Relaxed surfaces of ThCu2Ge2 (I4/mmm)

Miller indices refer to the conventional cell with roughly a = 4.2 Å, c = 10.2 Å. A slab's termination, or an adsorbate's site, needn't be the most stable one. Unless it was free, the lattice is the bulk crystal's, which may come from another functional.

A (103) slab (6 Cu, 6 Ge and 3 Th atoms), relaxed in RPBE:
15
Lattice="4.2235 0 0 -2.1117 8.1525 0 0 0 22.2655" pbc="T T F"
Cu 2.111 1.635 8.214
Ge 0 7.261 8.181
Ge 0 2.814 8.415
Th 2.111 5.077 8.676
Cu 0 0.253 8.781
Cu 0 6.402 10.591
Ge -0.001 3.856 10.899
Th 2.112 1.588 11.133
Ge 2.112 7.474 11.367
Cu 2.111 4.928 11.674
Cu 0 2.924 13.484
Th 0.001 6.253 13.59
Ge 0 0.362 13.85
Cu 2.112 1.542 14.052
Ge 2.112 4.068 14.085

A (103) slab with H added as an adsorbate (12 Cu, 12 Ge, 1 H and 6 Th atoms), relaxed in RPBE with the first 16 atoms held:
31
Lattice="2.1117 8.1525 0 -8.447 0 0 0 0 22.2655" pbc="T T F"
Ge -4.224 7.261 6.931
Ge 0 7.261 6.931
Cu -6.336 1.635 6.964
Cu -2.112 1.635 6.964
Ge -4.224 2.814 7.165
Ge 0 2.814 7.165
Th -6.336 5.077 7.426
Th -2.112 5.077 7.426
Cu -4.224 0.253 7.531
Cu 0 0.253 7.531
Cu -4.223 6.402 9.341
Cu 0 6.402 9.341
Ge -4.224 3.856 9.649
Ge -0.001 3.856 9.649
Th -6.335 1.588 9.883
Th -2.112 1.588 9.883
Ge -6.334 7.506 10.109
Ge -2.112 7.485 10.124
Cu -2.113 4.935 10.441
Cu -6.336 4.984 10.396
Cu -4.196 2.932 12.281
Cu -0.032 2.95 12.267
Th -4.233 6.289 12.347
Th 0.013 6.288 12.346
Ge -4.207 0.372 12.622
Ge -0.014 0.398 12.603
Ge -6.334 3.99 12.654
Cu -6.331 1.477 12.838
Cu -2.113 1.571 12.822
Ge -2.117 4.121 12.87
H -6.333 5.484 13.57

A (103) slab with H added as an adsorbate (12 Cu, 12 Ge, 1 H and 6 Th atoms), relaxed in RPBE with the first 16 atoms held:
31
Lattice="2.1117 8.1525 0 -8.447 0 0 0 0 22.2655" pbc="T T F"
Ge -4.224 7.261 6.931
Ge 0 7.261 6.931
Cu -6.336 1.635 6.964
Cu -2.112 1.635 6.964
Ge -4.224 2.814 7.165
Ge 0 2.814 7.165
Th -6.336 5.077 7.426
Th -2.112 5.077 7.426
Cu -4.224 0.253 7.531
Cu 0 0.253 7.531
Cu -4.223 6.402 9.341
Cu 0 6.402 9.341
Ge -4.224 3.856 9.649
Ge -0.001 3.856 9.649
Th -6.335 1.588 9.883
Th -2.112 1.588 9.883
Ge -6.332 7.484 10.124
Ge -2.113 7.469 10.077
Cu -6.333 4.933 10.44
Cu -2.115 4.933 10.432
Cu 0.007 2.922 12.211
Cu -4.24 3.053 12.189
Th -4.194 6.287 12.351
Th -0.024 6.271 12.351
Ge -4.227 0.516 12.462
Ge 0.012 0.359 12.63
Cu -2.096 1.533 12.823
Cu -6.341 1.583 12.837
Ge -2.1 4.049 12.824
Ge -6.353 4.113 12.862
H -2.112 6.929 13.257

A (103) slab with H added as an adsorbate (12 Cu, 12 Ge, 1 H and 6 Th atoms), relaxed in RPBE with the first 16 atoms held:
31
Lattice="2.1117 8.1525 0 -8.447 0 0 0 0 22.2655" pbc="T T F"
Ge -4.224 7.261 6.931
Ge 0 7.261 6.931
Cu -6.336 1.635 6.964
Cu -2.112 1.635 6.964
Ge -4.224 2.814 7.165
Ge 0 2.814 7.165
Th -6.336 5.077 7.426
Th -2.112 5.077 7.426
Cu -4.224 0.253 7.531
Cu 0 0.253 7.531
Cu -4.223 6.402 9.341
Cu 0 6.402 9.341
Ge -4.224 3.856 9.649
Ge -0.001 3.856 9.649
Th -6.335 1.588 9.883
Th -2.112 1.588 9.883
Ge -6.336 7.491 10.103
Ge -2.11 7.479 10.103
Cu -6.34 4.947 10.416
Cu -2.105 4.925 10.45
Cu -4.248 2.852 12.133
Cu 0.03 2.901 12.121
Th -4.237 6.297 12.327
Th 0.003 6.266 12.329
Ge -4.226 0.346 12.594
Ge -0.018 0.362 12.612
Cu -6.345 1.531 12.809
Cu -2.124 1.542 12.781
Ge -6.279 4.073 12.809
Ge -2.224 4.08 12.85
H -0.473 4.099 13.26

A (103) slab with CH3 added as an adsorbate (1 C, 12 Cu, 12 Ge, 3 H and 6 Th atoms), relaxed in RPBE with the first 16 atoms held:
34
Lattice="2.1117 8.1525 0 -8.447 0 0 0 0 22.2655" pbc="T T F"
Ge -4.224 7.261 6.931
Ge 0 7.261 6.931
Cu -6.336 1.635 6.964
Cu -2.112 1.635 6.964
Ge -4.224 2.814 7.165
Ge 0 2.814 7.165
Th -6.336 5.077 7.426
Th -2.112 5.077 7.426
Cu -4.224 0.253 7.531
Cu 0 0.253 7.531
Cu -4.223 6.402 9.341
Cu 0 6.402 9.341
Ge -4.224 3.856 9.649
Ge -0.001 3.856 9.649
Th -6.335 1.588 9.883
Th -2.112 1.588 9.883
Ge -6.334 7.516 10.106
Ge -2.111 7.491 10.107
Cu -2.112 4.93 10.432
Cu -6.335 4.999 10.439
Cu -4.197 2.943 12.205
Cu -0.019 2.932 12.192
Th -4.179 6.323 12.311
Th -0.037 6.309 12.312
Ge -4.208 0.398 12.606
Ge -0.007 0.372 12.608
Ge -6.334 4.026 12.741
Cu -6.336 1.516 12.792
Cu -2.103 1.572 12.807
Ge -2.107 4.106 12.861
C -6.363 4.969 14.613
H 1.205 5.605 14.825
H -5.468 5.568 14.856
H -6.395 4.13 15.32

A (103) slab with CH3 added as an adsorbate (1 C, 12 Cu, 12 Ge, 3 H and 6 Th atoms), relaxed in RPBE with the first 16 atoms held:
34
Lattice="2.1117 8.1525 0 -8.447 0 0 0 0 22.2655" pbc="T T F"
Ge -4.224 7.261 6.931
Ge 0 7.261 6.931
Cu -6.336 1.635 6.964
Cu -2.112 1.635 6.964
Ge -4.224 2.814 7.165
Ge 0 2.814 7.165
Th -6.336 5.077 7.426
Th -2.112 5.077 7.426
Cu -4.224 0.253 7.531
Cu 0 0.253 7.531
Cu -4.223 6.402 9.341
Cu 0 6.402 9.341
Ge -4.224 3.856 9.649
Ge -0.001 3.856 9.649
Th -6.335 1.588 9.883
Th -2.112 1.588 9.883
Ge -6.341 7.445 10.09
Ge -2.107 7.453 10.095
Cu -6.347 4.925 10.441
Cu -2.103 4.931 10.436
Cu -4.221 2.932 12.16
Cu -0.003 2.96 12.177
Th -4.223 6.262 12.328
Ge -4.247 0.412 12.496
Ge 0.023 0.414 12.483
Th 0 6.265 12.66
Cu -6.341 1.578 12.806
Cu -2.106 1.569 12.791
Ge -6.306 4.058 12.831
Ge -2.142 4.061 12.826
C 0.01 6.599 15.105
H 0.001 5.568 15.513
H -0.874 7.119 15.509
H 0.905 7.102 15.506
